Relaxed surfaces of Cs2Pt4SiGe3 (Cmcm)

Miller indices refer to the conventional cell with roughly a = 5.6 Å, b = 14.7 Å, c = 12.7 Å. A slab's termination, or an adsorbate's site, needn't be the most stable one. Unless it was free, the lattice is the bulk crystal's, which may come from another functional.

A (010) slab with H added as an adsorbate (4 Cs, 6 Ge, 1 H, 8 Pt and 2 Si atoms), relaxed in RPBE with the first 14 atoms held:
21
Lattice="5.6621 0 0 0 13.3768 0 0 0 23.9077" pbc="T T F"
Cs 0 7.142 7.254
Cs 2.831 2.853 7.353
Ge 0 10.135 9.334
Ge 2.831 6.685 9.41
Si 0 3.296 9.574
Ge 2.831 13.353 9.565
Pt 1.412 4.954 10.605
Pt 4.25 4.954 10.605
Pt 1.415 8.429 10.623
Pt 4.247 8.429 10.623
Pt 1.416 1.741 10.784
Pt 4.246 1.741 10.784
Pt 1.419 11.642 10.802
Pt 4.243 11.642 10.802
Si 2.831 9.984 11.676
Ge 0 6.65 11.856
Ge 0 0.008 12.016
Ge 2.831 3.452 12.065
H 2.831 9.929 13.225
Cs 0 9.569 14.019
Cs 2.831 0.583 14.209

A (010) slab with H added as an adsorbate (4 Cs, 6 Ge, 1 H, 8 Pt and 2 Si atoms), relaxed in RPBE with the first 14 atoms held:
21
Lattice="5.6621 0 0 0 13.3768 0 0 0 23.9077" pbc="T T F"
Cs 0 7.142 7.254
Cs 2.831 2.853 7.353
Ge 0 10.135 9.334
Ge 2.831 6.685 9.41
Si 0 3.296 9.574
Ge 2.831 13.353 9.565
Pt 1.412 4.954 10.605
Pt 4.25 4.954 10.605
Pt 1.415 8.429 10.623
Pt 4.247 8.429 10.623
Pt 1.416 1.741 10.784
Pt 4.246 1.741 10.784
Pt 1.419 11.642 10.802
Pt 4.243 11.642 10.802
Ge 0 6.677 11.641
Si 2.831 9.997 11.846
Ge 0 13.375 11.995
Ge 2.831 3.437 12.084
H 5.661 6.701 13.224
Cs 0 9.63 14.035
Cs 2.831 0.467 14.171

A (010) slab with H added as an adsorbate (4 Cs, 6 Ge, 1 H, 8 Pt and 2 Si atoms), relaxed in RPBE with the first 14 atoms held:
21
Lattice="5.6621 0 0 0 13.3768 0 0 0 23.9077" pbc="T T F"
Cs 0 7.142 7.254
Cs 2.831 2.853 7.353
Ge 0 10.135 9.334
Ge 2.831 6.685 9.41
Si 0 3.296 9.574
Ge 2.831 13.353 9.565
Pt 1.412 4.954 10.605
Pt 4.25 4.954 10.605
Pt 1.415 8.429 10.623
Pt 4.247 8.429 10.623
Pt 1.416 1.741 10.784
Pt 4.246 1.741 10.784
Pt 1.419 11.642 10.802
Pt 4.243 11.642 10.802
Si 2.831 9.983 11.829
Ge 2.831 3.426 11.89
Ge 0 6.682 11.851
Ge 0 13.355 12.007
H 2.83 3.462 13.472
Cs 2.831 0.363 14.145
Cs 0.001 9.533 14.066

A (010) slab (4 Cs, 6 Ge, 8 Pt and 2 Si atoms), relaxed in RPBE with the first 14 atoms held:
20
Lattice="5.6621 0 0 0 13.3768 0 0 0 23.9077" pbc="T T F"
Cs 0 7.142 7.254
Cs 2.831 2.853 7.353
Ge 0 10.135 9.334
Ge 2.831 6.685 9.41
Si 0 3.296 9.574
Ge 2.831 13.353 9.565
Pt 1.412 4.954 10.605
Pt 4.25 4.954 10.605
Pt 1.415 8.429 10.623
Pt 4.247 8.429 10.623
Pt 1.416 1.741 10.784
Pt 4.246 1.741 10.784
Pt 1.419 11.642 10.802
Pt 4.243 11.642 10.802
Ge 0 6.669 11.844
Si 2.831 9.982 11.836
Ge 0 13.372 11.995
Ge 2.831 3.451 12.073
Cs 0 9.54 14.047
Cs 2.831 0.439 14.145
